Relaxed point defects in ScVO4 (I41/a)

Each is one defect in a periodic cell, named by the atoms that it adds and removes. Nearby atoms may have rearranged, and its site needn't be the most stable one. Unless it was free, the lattice is the bulk crystal's, which may come from another functional.

Mg in place of one V atom (MgO64Sc16V15, charge -1), loosely relaxed in r2SCAN:
96
Lattice="-9.7023 0 0 0 -9.7023 0 -4.8512 -4.8512 10.6206" pbc="T T T"
O -8.449 -0.464 0.422
O -3.617 -0.368 0.423
O -1.196 -6.909 0.482
O -6.077 -6.808 0.452
O -8.622 -5.296 0.487
O -3.793 -5.249 0.476
O -5.915 -1.988 0.482
O -1.063 -2.008 0.503
Sc -9.669 -8.539 1.328
Sc -4.861 -8.476 1.349
V -2.459 -6.031 1.302
Sc -9.664 -3.626 1.338
V -7.228 -1.274 1.338
V -2.368 -1.203 1.315
V -7.348 -6.075 1.361
Sc -4.805 -3.601 1.366
O -6.464 -4.802 2.141
O -6.46 -9.681 2.214
O -1.643 -9.609 2.178
O -1.615 -4.797 2.18
O -8.022 -2.576 2.169
O -3.187 -2.425 2.248
O -8.09 -7.374 2.27
O -3.214 -7.252 2.262
O -8.905 -9.782 3.009
O -4.043 -9.623 3.071
O -5.637 -7.377 3.101
O -8.865 -4.897 3.128
O -4.031 -4.75 3.104
O -5.628 -2.526 3.09
O -10.481 -7.42 3.233
O -10.436 -2.452 3.157
V -4.83 -10.925 3.92
V -4.802 -6.093 3.927
Sc -7.32 -8.624 4.018
Sc -2.473 -8.496 4.02
Sc -7.244 -3.731 3.992
Sc -2.382 -3.622 3.985
V -9.657 -10.887 4.101
V -9.633 -6.157 4.051
O -6.111 -10.225 4.799
O -11.052 -10.134 4.816
O -6.067 -5.354 4.834
O -3.597 -11.714 4.852
O -3.563 -6.828 4.858
O -10.908 -5.401 4.929
O -8.472 -2.277 4.882
O -8.49 -7.036 5.022
O -8.447 -9.62 5.499
O -3.777 -9.3 5.713
O -3.514 -4.406 5.748
O -10.999 -2.845 5.721
O -6.094 -7.767 5.836
O -8.369 -4.555 5.78
O -6.117 -2.937 5.763
O -11.195 -7.896 6.057
Sc -7.339 -10.98 6.526
V -9.636 -3.584 6.527
Sc -12.264 -10.865 6.582
V -4.814 -3.672 6.625
Mg -9.35 -8.432 6.664
Sc -7.211 -6.067 6.746
Sc -12.072 -5.997 6.72
V -4.887 -8.527 6.78
O -11.23 -8.973 7.09
O -4.115 -12.068 7.516
O -8.972 -12.016 7.496
O -5.821 -9.818 7.508
O -5.542 -4.955 7.517
O -10.412 -4.75 7.508
O -3.879 -7.261 7.562
O -8.632 -7.076 7.765
O -13.135 -9.761 8.335
O -8.382 -9.642 8.278
O -11.368 -11.862 8.403
O -6.252 -7.266 8.438
O -12.869 -4.784 8.397
O -6.541 -12.071 8.482
O -11.293 -6.909 8.506
O -7.959 -4.748 8.464
V -12.136 -8.395 8.996
V -7.385 -8.43 9.144
V -12.084 -13.218 9.274
Sc -4.916 -10.891 9.28
Sc -4.725 -6.077 9.307
Sc -9.587 -6.015 9.266
Sc -9.675 -10.968 9.369
V -7.217 -13.3 9.455
O -10.904 -9.246 9.822
O -10.818 -14.021 10.138
O -6.219 -9.335 10.08
O -13.328 -7.763 10.118
O -5.884 -14.161 10.198
O -13.381 -12.53 10.195
O -8.554 -12.487 10.285
O -8.432 -7.663 10.266

Mg in place of one V atom (MgO64Sc16V15, charge +1, atomic moments summing to 1.7 μB), loosely relaxed in r2SCAN:
96
Lattice="-9.7023 0 0 0 -9.7023 0 -4.8512 -4.8512 10.6206" pbc="T T T"
O -6.035 -6.863 0.419
O -1.167 -6.862 0.44
O -8.531 -5.249 0.443
O -3.66 -5.243 0.417
O -6.036 -2.026 0.416
O -1.157 -2.017 0.448
O -8.529 -0.409 0.44
O -3.656 -0.399 0.419
Sc -9.697 -8.485 1.327
Sc -4.849 -8.485 1.322
V -7.274 -6.06 1.325
V -2.423 -6.056 1.321
Sc -9.697 -3.631 1.323
Sc -4.845 -3.631 1.319
V -7.271 -1.212 1.321
V -2.417 -1.206 1.323
O -6.469 -9.672 2.226
O -1.604 -9.674 2.229
O -8.091 -7.295 2.229
O -3.231 -7.295 2.225
O -6.47 -4.801 2.204
O -1.612 -4.795 2.198
O -8.083 -2.467 2.201
O -3.222 -2.462 2.206
O -4.029 -9.632 3.039
O -5.676 -7.336 3.047
O -8.895 -9.606 3.082
O -10.508 -7.352 3.081
O -8.902 -4.781 3.122
O -4.044 -4.773 3.083
O -10.491 -2.486 3.123
O -5.65 -2.485 3.085
V -4.788 -10.925 3.916
Sc -2.454 -8.468 3.949
V -9.706 -6.079 3.947
V -4.911 -6.035 3.908
V -9.688 -10.883 3.95
Sc -7.255 -8.503 3.956
Sc -2.412 -3.655 3.958
Sc -7.28 -3.602 3.959
O -3.524 -11.7 4.821
O -6.168 -5.263 4.82
O -8.392 -11.593 4.858
O -10.858 -10.08 4.921
O -5.936 -10.103 4.881
O -8.544 -6.884 4.931
O -3.764 -6.856 4.878
O -11.007 -5.376 4.859
O -8.217 -9.347 5.704
O -11.197 -7.611 5.683
O -3.581 -4.402 5.748
O -3.468 -9.253 5.753
O -6.226 -7.709 5.762
O -8.462 -4.347 5.761
O -10.937 -2.919 5.76
O -6.122 -2.858 5.75
V -4.849 -8.487 6.54
Sc -12.143 -10.982 6.611
Mg -9.714 -8.477 6.634
Sc -7.251 -5.984 6.615
V -4.85 -3.629 6.632
Sc -7.206 -10.925 6.652
Sc -12.207 -6.036 6.652
V -9.702 -3.636 6.724
O -4.076 -12.064 7.516
O -8.923 -11.968 7.507
O -5.559 -9.725 7.506
O -4.134 -7.251 7.503
O -10.47 -5.018 7.509
O -5.618 -4.9 7.517
O -10.566 -9.975 7.569
O -8.828 -6.996 7.576
O -8.095 -9.646 8.349
O -11.29 -7.33 8.329
O -11.321 -12.25 8.383
O -6.484 -12.015 8.445
O -12.803 -9.794 8.41
O -6.585 -7.18 8.406
O -12.919 -4.957 8.447
O -8.072 -4.727 8.389
Sc -9.718 -10.932 9.311
Sc -4.821 -10.903 9.307
V -12.096 -8.496 9.312
V -7.292 -8.479 9.32
Sc -4.872 -6.069 9.307
Sc -9.682 -6.032 9.315
V -12.142 -13.398 9.351
V -7.252 -13.277 9.356
O -5.992 -9.28 10.146
O -13.398 -7.692 10.139
O -10.847 -14.157 10.222
O -5.99 -14.139 10.182
O -13.405 -12.535 10.179
O -8.551 -12.512 10.219
O -10.821 -9.287 10.183
O -8.566 -7.676 10.183

Mg in place of one V atom (MgO64Sc16V15, charge +3, atomic moments summing to 1.7 μB), loosely relaxed in r2SCAN:
96
Lattice="-9.7023 0 0 0 -9.7023 0 -4.8512 -4.8512 10.6206" pbc="T T T"
O -6.002 -6.889 0.433
O -1.134 -6.911 0.449
O -8.485 -5.282 0.404
O -3.639 -5.277 0.429
O -1.331 -2.197 0.392
O -6.118 -2.057 0.394
O -3.765 -0.442 0.443
O -8.636 -0.484 0.475
Sc -9.727 -8.532 1.332
Sc -4.892 -8.518 1.318
V -7.278 -6.116 1.326
V -2.391 -6.091 1.316
Sc -9.673 -3.686 1.333
Sc -4.892 -3.673 1.327
V -7.339 -1.261 1.321
V -2.517 -1.206 1.339
O -6.518 -9.712 2.194
O -1.642 -9.724 2.226
O -8.131 -7.343 2.2
O -3.265 -7.304 2.201
O -6.479 -4.862 2.225
O -1.607 -4.825 2.217
O -8.102 -2.531 2.216
O -3.268 -2.47 2.238
O -4.049 -9.671 2.994
O -5.71 -7.371 3.012
O -10.558 -7.388 3.079
O -8.911 -4.813 3.107
O -4.073 -4.78 3.093
O -5.675 -2.52 3.078
O -8.944 -9.654 3.155
O -10.513 -2.466 3.155
V -4.765 -10.982 3.884
Sc -7.213 -8.56 3.896
Sc -2.569 -8.423 3.902
V -9.765 -6.083 3.91
V -4.981 -6.043 3.876
V -9.685 -10.947 4.043
Sc -7.285 -3.654 3.971
Sc -2.429 -3.688 3.963
O -3.485 -11.71 4.816
O -6.242 -5.336 4.837
O -8.344 -11.665 4.861
O -5.854 -10.13 4.872
O -8.641 -6.949 4.912
O -3.887 -6.888 4.862
O -11.035 -5.393 4.855
O -10.694 -10.056 5.183
O -8.031 -9.381 5.676
O -3.45 -9.265 5.716
O -11.378 -7.621 5.661
O -3.61 -4.422 5.744
O -10.915 -2.909 5.747
O -6.065 -2.9 5.732
O -6.317 -7.775 5.79
O -8.48 -4.39 5.796
Mg -9.661 -8.407 5.948
V -4.86 -8.513 6.513
Sc -12.192 -11.01 6.557
Sc -7.129 -10.99 6.62
Sc -7.297 -6.039 6.613
Sc -12.238 -6.025 6.671
V -4.848 -3.673 6.668
V -9.688 -3.598 6.739
O -4.039 -12.083 7.529
O -8.906 -11.906 7.53
O -5.525 -9.755 7.495
O -4.184 -7.258 7.455
O -10.551 -4.904 7.535
O -5.701 -4.917 7.519
O -9.004 -7.29 7.572
O -9.285 -8.668 7.96
O -12.688 -9.756 8.317
O -6.472 -12.064 8.444
O -11.277 -12.02 8.363
O -8.096 -9.419 8.396
O -11.439 -7.232 8.408
O -12.987 -4.892 8.399
O -8.152 -4.861 8.372
O -6.538 -7.127 8.463
V -12.125 -13.31 9.215
V -7.272 -13.37 9.278
Sc -4.795 -10.934 9.282
V -12.117 -8.504 9.34
Sc -9.818 -6.058 9.293
Sc -4.814 -6.059 9.289
Sc -9.651 -11.015 9.446
V -7.118 -8.187 9.628
O -6 -9.398 10.144
O -10.789 -9.323 10.14
O -13.491 -7.752 10.143
O -6.072 -14.225 10.186
O -10.932 -14.127 10.154
O -13.365 -12.577 10.153
O -8.523 -12.598 10.206
O -8.632 -7.653 10.244

Mg in place of one V atom (MgO64Sc16V15, charge -2, atomic moments summing to 0.8 μB), loosely relaxed in r2SCAN:
96
Lattice="-9.7023 0 0 0 -9.7023 0 -4.8512 -4.8512 10.6206" pbc="T T T"
O -6.056 -6.879 0.432
O -1.212 -6.862 0.428
O -5.991 -2.034 0.42
O -8.481 -0.413 0.438
O -3.636 -0.413 0.427
O -8.595 -5.275 0.47
O -3.751 -5.289 0.451
O -1.101 -1.981 0.519
Sc -9.702 -8.493 1.312
Sc -4.853 -8.505 1.339
V -7.326 -6.11 1.327
V -2.453 -6.03 1.32
Sc -9.718 -3.64 1.349
Sc -4.847 -3.645 1.338
V -7.255 -1.268 1.323
V -2.388 -1.177 1.355
O -6.465 -9.729 2.236
O -1.646 -9.574 2.21
O -8.065 -7.397 2.202
O -3.236 -7.273 2.235
O -6.491 -4.861 2.2
O -1.664 -4.729 2.156
O -8.062 -2.555 2.164
O -3.234 -2.425 2.229
O -8.926 -9.71 3.05
O -10.487 -7.267 3.041
O -4.048 -9.615 3.076
O -5.671 -7.383 3.082
O -4.063 -4.756 3.081
O -5.665 -2.531 3.077
O -8.938 -4.891 3.161
O -10.48 -2.399 3.162
V -4.84 -10.923 3.892
V -4.898 -6.064 3.899
Sc -7.297 -3.712 3.985
Sc -2.43 -3.581 3.972
V -9.667 -10.859 4.097
Sc -7.326 -8.588 4.065
Sc -2.394 -8.394 4.059
V -9.752 -6.129 4.101
O -8.43 -11.864 4.848
O -3.6 -11.676 4.833
O -6.049 -10.178 4.849
O -6.132 -5.316 4.832
O -10.994 -5.119 4.838
O -10.992 -10.062 4.894
O -8.445 -6.944 4.915
O -3.683 -6.811 4.853
O -8.4 -9.499 5.601
O -11.041 -7.484 5.582
O -3.596 -9.253 5.772
O -6.129 -7.74 5.793
O -8.434 -4.504 5.78
O -3.585 -4.378 5.754
O -6.144 -2.902 5.758
O -11.001 -2.79 5.762
Sc -12.092 -6.064 6.543
Sc -12.19 -10.941 6.612
Sc -7.332 -10.901 6.565
Mg -9.671 -8.404 6.576
V -9.713 -3.642 6.59
V -4.863 -3.638 6.644
V -4.846 -8.473 6.676
Sc -7.291 -6.118 6.728
O -8.963 -12.07 7.498
O -4.111 -12.036 7.517
O -5.644 -9.757 7.54
O -3.993 -7.217 7.52
O -10.468 -4.891 7.494
O -5.599 -4.922 7.528
O -10.592 -9.905 7.55
O -8.727 -7.136 7.674
O -11.387 -12.145 8.444
O -6.512 -12.067 8.448
O -12.859 -9.752 8.391
O -8.135 -9.772 8.375
O -11.261 -7.264 8.354
O -12.884 -4.902 8.437
O -8.018 -4.808 8.442
O -6.351 -7.203 8.458
V -7.326 -8.461 9.194
Sc -9.592 -6.11 9.219
Sc -9.736 -10.947 9.288
Sc -4.883 -10.907 9.293
V -12.099 -8.454 9.271
Sc -4.808 -6.054 9.289
V -12.126 -13.376 9.374
V -7.255 -13.306 9.38
O -6.086 -9.271 10.123
O -10.813 -14.157 10.199
O -5.955 -14.143 10.195
O -13.435 -12.532 10.192
O -8.577 -12.532 10.213
O -10.862 -9.286 10.155
O -13.379 -7.7 10.158
O -8.483 -7.72 10.233

Mg in place of one V atom (MgO64Sc16V15, atomic moments summing to 0.8 μB), loosely relaxed in r2SCAN:
96
Lattice="-9.7023 0 0 0 -9.7023 0 -4.8512 -4.8512 10.6206" pbc="T T T"
O -3.729 -5.22 0.445
O -8.475 -0.483 0.426
O -3.625 -0.356 0.431
O -1.176 -6.926 0.481
O -6.048 -6.789 0.468
O -8.598 -5.312 0.488
O -5.937 -1.967 0.484
O -1.084 -2.032 0.463
Sc -9.663 -8.554 1.339
V -2.443 -6.06 1.307
Sc -9.665 -3.653 1.342
Sc -4.832 -3.607 1.342
V -2.376 -1.219 1.302
Sc -4.861 -8.466 1.365
V -7.33 -6.077 1.377
V -7.243 -1.258 1.354
O -6.472 -4.782 2.149
O -6.464 -9.665 2.22
O -1.631 -9.65 2.183
O -1.606 -4.839 2.207
O -8.033 -2.576 2.167
O -3.193 -2.453 2.215
O -8.089 -7.375 2.273
O -3.203 -7.274 2.26
O -8.895 -9.786 3.012
O -4.033 -9.632 3.065
O -5.633 -7.35 3.101
O -8.873 -4.888 3.132
O -4.04 -4.774 3.097
O -10.455 -2.482 3.134
O -5.629 -2.513 3.078
O -10.476 -7.445 3.23
V -4.81 -10.934 3.92
Sc -7.313 -8.617 4.026
Sc -2.458 -8.521 4.019
V -9.653 -6.157 4.037
V -4.807 -6.089 3.952
Sc -7.248 -3.702 3.963
Sc -2.39 -3.657 3.977
V -9.664 -10.924 4.057
O -3.577 -11.739 4.84
O -6.067 -10.212 4.815
O -11.013 -10.15 4.831
O -6.09 -5.319 4.828
O -3.57 -6.854 4.873
O -10.925 -5.424 4.937
O -8.453 -2.226 4.859
O -8.498 -6.994 5.026
O -8.362 -9.567 5.53
O -3.735 -9.329 5.697
O -3.528 -4.432 5.737
O -10.988 -2.866 5.722
O -6.106 -7.73 5.805
O -8.403 -4.498 5.785
O -6.11 -2.925 5.762
O -11.19 -7.903 6.066
Sc -7.305 -10.956 6.52
Sc -12.234 -10.888 6.572
Sc -7.194 -5.973 6.642
V -4.817 -3.679 6.616
V -9.649 -3.559 6.58
Mg -9.351 -8.458 6.66
V -4.887 -8.533 6.698
Sc -12.102 -6.023 6.718
O -11.225 -8.977 7.098
O -4.086 -12.104 7.519
O -8.967 -11.956 7.494
O -5.777 -9.776 7.529
O -5.555 -4.964 7.51
O -10.446 -4.739 7.549
O -3.97 -7.298 7.575
O -8.771 -6.932 7.681
O -8.353 -9.574 8.297
O -11.345 -11.888 8.395
O -13.05 -9.827 8.37
O -6.5 -7.239 8.41
O -12.892 -4.847 8.409
O -6.526 -12.047 8.482
O -11.282 -6.928 8.489
O -7.98 -4.71 8.455
V -12.123 -8.434 9.014
V -12.092 -13.245 9.238
Sc -4.86 -10.926 9.292
V -7.34 -8.506 9.269
Sc -4.764 -6.081 9.314
Sc -9.66 -5.936 9.342
V -7.212 -13.282 9.448
Sc -9.676 -10.967 9.386
O -10.868 -9.23 9.871
O -6.115 -9.345 10.146
O -13.325 -7.773 10.095
O -5.893 -14.167 10.188
O -10.843 -14.004 10.162
O -13.359 -12.553 10.182
O -8.48 -7.637 10.222
O -8.545 -12.474 10.292

Mg in place of one V atom (MgO64Sc16V15, charge +2, atomic moments summing to 2.6 μB), loosely relaxed in r2SCAN:
96
Lattice="-9.7023 0 0 0 -9.7023 0 -4.8512 -4.8512 10.6206" pbc="T T T"
O -3.668 -5.203 0.421
O -1.161 -2.036 0.43
O -8.514 -0.447 0.429
O -3.659 -0.362 0.414
O -1.144 -6.887 0.475
O -6.023 -6.809 0.481
O -8.564 -5.281 0.452
O -6.034 -1.982 0.46
Sc -9.681 -8.527 1.338
Sc -4.853 -8.476 1.344
V -2.433 -6.082 1.309
Sc -9.71 -3.669 1.333
Sc -4.869 -3.635 1.311
V -2.436 -1.238 1.297
V -7.314 -6.075 1.36
V -7.297 -1.235 1.366
O -6.462 -9.663 2.211
O -1.603 -9.719 2.195
O -3.199 -7.321 2.235
O -1.616 -4.872 2.234
O -6.501 -4.787 2.178
O -8.091 -2.528 2.229
O -3.216 -2.498 2.198
O -8.079 -7.344 2.277
O -8.879 -9.714 3.006
O -4.027 -9.682 3.021
O -5.61 -7.367 3.114
O -4.06 -4.832 3.101
O -10.483 -2.582 3.105
O -5.647 -2.539 3.073
O -10.492 -7.461 3.216
O -8.891 -4.897 3.158
V -4.796 -10.975 3.902
V -9.718 -10.942 3.897
Sc -7.233 -8.586 3.945
Sc -2.497 -8.554 3.933
Sc -7.258 -3.689 3.942
V -9.673 -6.176 4.038
V -4.818 -6.105 3.993
Sc -2.405 -3.723 3.97
O -3.556 -11.784 4.821
O -10.993 -10.197 4.752
O -5.996 -10.221 4.83
O -6.132 -5.324 4.833
O -8.466 -11.7 4.886
O -3.567 -6.891 4.903
O -10.949 -5.481 4.956
O -8.539 -7.041 5.063
O -8.247 -9.606 5.535
O -3.666 -9.339 5.696
O -10.973 -2.914 5.746
O -6.166 -7.75 5.785
O -3.564 -4.461 5.752
O -8.438 -4.388 5.755
O -6.111 -2.933 5.772
O -11.142 -8.048 6.037
Sc -12.225 -10.971 6.519
Sc -7.174 -11 6.642
V -4.859 -8.501 6.638
Sc -7.196 -5.924 6.63
V -4.81 -3.658 6.647
Mg -9.15 -8.405 6.69
Sc -12.154 -6.006 6.741
V -9.67 -3.568 6.668
O -11.03 -9.1 6.86
O -4.073 -12.046 7.512
O -8.948 -11.924 7.512
O -4.087 -7.222 7.535
O -5.587 -4.913 7.545
O -5.669 -9.736 7.554
O -10.471 -4.829 7.564
O -8.801 -6.817 7.663
O -8.303 -9.524 8.269
O -11.325 -11.912 8.384
O -12.872 -9.694 8.357
O -6.593 -7.198 8.41
O -12.91 -4.831 8.401
O -8.013 -4.638 8.423
O -6.486 -11.991 8.487
O -11.338 -7.098 8.467
V -12.098 -13.241 9.248
Sc -4.825 -10.874 9.306
V -7.343 -8.469 9.316
V -12.122 -8.428 9.276
Sc -4.826 -6.05 9.334
V -7.214 -13.251 9.426
Sc -9.652 -10.956 9.409
Sc -9.706 -5.943 9.358
O -10.814 -9.256 10.054
O -6.076 -9.312 10.15
O -5.928 -14.139 10.196
O -10.858 -14.02 10.164
O -13.353 -12.525 10.181
O -13.418 -7.727 10.188
O -8.557 -7.628 10.206
O -8.53 -12.465 10.289

Mg in place of one V atom (MgO128Sc32V31, charge -3), relaxed in r2SCAN:
192
Lattice="9.7023 9.7023 0 -9.7023 9.7023 0 0 9.7023 10.6206" pbc="T T T"
O -3.643 4.454 0.426
O -6.059 7.675 0.426
O -1.211 7.669 0.431
O 3.653 7.702 0.417
O 5.955 9.286 0.45
O -5.955 12.544 0.45
O -3.652 14.129 0.418
O 1.212 14.161 0.432
O -1.146 2.835 0.459
O 1.174 4.398 0.501
O 1.084 9.237 0.462
O -8.556 9.293 0.46
O -3.736 9.271 0.465
O -1.084 12.594 0.462
O 3.737 12.561 0.466
O -1.174 17.432 0.501
Sc 0 1.213 1.327
V -2.402 3.65 1.337
Sc 0.008 6.039 1.34
Sc -4.851 6.065 1.328
Sc 4.851 6.064 1.328
V -2.437 8.513 1.319
V 2.375 8.463 1.308
V 7.25 8.541 1.349
Sc -4.826 10.924 1.316
Sc 0 10.915 1.33
Sc 4.826 10.908 1.317
V -7.25 13.29 1.349
V 2.438 13.317 1.321
V -2.374 13.368 1.308
Sc -0.007 15.792 1.34
V 2.402 18.181 1.338
O -1.645 4.949 2.192
O 1.629 7.168 2.207
O -3.24 7.272 2.23
O -6.456 9.705 2.226
O 3.185 9.741 2.155
O -1.622 9.768 2.198
O -8.024 12 2.195
O -3.185 12.09 2.156
O 1.622 12.061 2.198
O 6.456 12.126 2.225
O -6.489 14.569 2.239
O 3.24 14.559 2.231
O -1.628 14.662 2.208
O 1.645 16.882 2.193
O -3.214 16.964 2.239
O -1.679 19.533 2.195
O -0.797 7.243 3.094
O 4.046 7.198 3.07
O 0.794 9.733 3.111
O -4.031 9.815 3.082
O 5.613 9.761 3.097
O 4.031 12.016 3.083
O -5.613 12.071 3.098
O -0.794 12.098 3.111
O 8.931 12.129 3.054
O -4.047 14.633 3.071
O 0.797 14.587 3.095
O 5.647 14.652 3.081
O 4.055 16.882 3.08
O 0.771 19.405 3.054
O 0.765 4.814 3.192
O -0.765 17.017 3.193
V -4.828 8.487 3.896
V 4.833 8.479 3.95
V 4.827 13.345 3.897
Sc -2.441 6.104 3.99
V -0.025 8.493 4.004
Sc -2.436 10.944 3.976
Sc 2.434 10.887 3.975
V 0.023 13.338 4.005
V -4.835 13.352 3.951
Sc -7.297 15.71 3.996
Sc 2.44 15.727 3.991
Sc -2.407 15.824 3.996
V 0.046 18.263 4.126
Sc 2.383 20.531 4.065
Sc -2.385 20.705 4.065
V -0.047 22.973 4.125
O 3.537 9.246 4.818
O -3.538 12.585 4.819
O 6.044 12.606 4.836
O 3.586 14.076 4.842
O 6.114 17.456 4.841
O 3.657 18.928 4.836
O 1.225 7.654 4.87
O -1.289 9.325 4.853
O 1.288 12.506 4.854
O -6.077 14.128 4.867
O -1.227 14.176 4.871
O 8.417 14.294 4.872
O 1.284 17.239 4.872
O -3.628 17.406 4.866
O -1.292 19.044 4.92
O 1.291 22.192 4.92
O 1.306 19.617 5.584
O -1.308 21.619 5.584
O -3.538 14.987 5.749
O -6.165 16.547 5.749
O -1.308 6.938 5.765
O 1.24 10.087 5.756
O -3.576 10.172 5.779
O -6.066 11.679 5.765
O -1.24 11.744 5.757
O 3.575 11.659 5.78
O -8.419 14.948 5.775
O 1.307 14.892 5.765
O 6.1 15.034 5.761
O 3.602 16.5 5.761
O -1.284 16.585 5.775
O -3.637 19.854 5.765
V -0.013 6.082 6.581
Sc 2.404 8.457 6.627
V -0.001 10.915 6.639
Sc 7.334 13.332 6.556
Sc -2.405 13.374 6.628
V 0.012 15.748 6.582
V -4.852 15.767 6.594
Sc 2.367 18.201 6.556
Sc 7.244 18.213 6.649
Mg -0.002 20.618 6.639
Sc 2.458 13.32 6.65
V 4.851 15.767 6.683
Sc -2.417 18.25 6.722
V -4.87 20.606 6.696
V 4.87 20.63 6.696
Sc 2.417 22.985 6.722
O -0.829 9.674 7.521
O -3.977 12.223 7.513
O 0.829 12.155 7.522
O -5.585 14.518 7.516
O -0.744 14.491 7.499
O 4.071 14.453 7.529
O -8.96 17.042 7.498
O -4.118 17.016 7.516
O 0.763 16.981 7.513
O 5.63 17.08 7.528
O -5.726 19.31 7.513
O 4.032 19.335 7.503
O -4.033 21.901 7.503
O -0.764 24.254 7.513
O -1.002 19.311 7.694
O 1.001 21.924 7.693
O 1.59 9.626 8.424
O 3.261 12.142 8.407
O -1.591 12.203 8.424
O -3.161 14.503 8.436
O 6.49 14.542 8.412
O -6.541 17.031 8.435
O -1.69 16.96 8.441
O 3.211 16.991 8.411
O -3.379 19.333 8.406
O 1.573 19.326 8.358
O 6.441 19.392 8.407
O -1.574 21.909 8.358
O 3.377 21.904 8.406
O 1.69 24.275 8.442
O 1.669 14.453 8.458
O 8.032 17.079 8.459
Sc -0.088 18.234 9.213
V -2.356 20.571 9.152
V 2.355 20.664 9.151
Sc 0.087 23.001 9.212
V -2.423 10.939 9.273
V 2.422 10.891 9.273
Sc 0.028 13.35 9.302
Sc -4.812 13.356 9.287
V 2.436 15.749 9.327
Sc -4.892 18.177 9.287
Sc 4.793 18.211 9.281
Sc 9.673 18.182 9.302
Sc -4.794 23.024 9.282
V -2.437 25.485 9.328
V -2.429 15.743 9.382
V 2.429 25.493 9.381
O 3.6 19.853 10.085
O -3.601 21.383 10.086
O 1.183 11.709 10.167
O -1.101 14.947 10.195
O 3.717 14.962 10.206
O 1.155 16.529 10.18
O -3.737 16.563 10.196
O 5.984 16.571 10.207
O -6.031 19.821 10.183
O -1.214 19.846 10.224
O 8.519 19.823 10.167
O 1.213 21.389 10.224
O 6.03 21.415 10.183
O -1.155 24.706 10.18
O 3.737 24.673 10.196
O 1.101 26.289 10.195
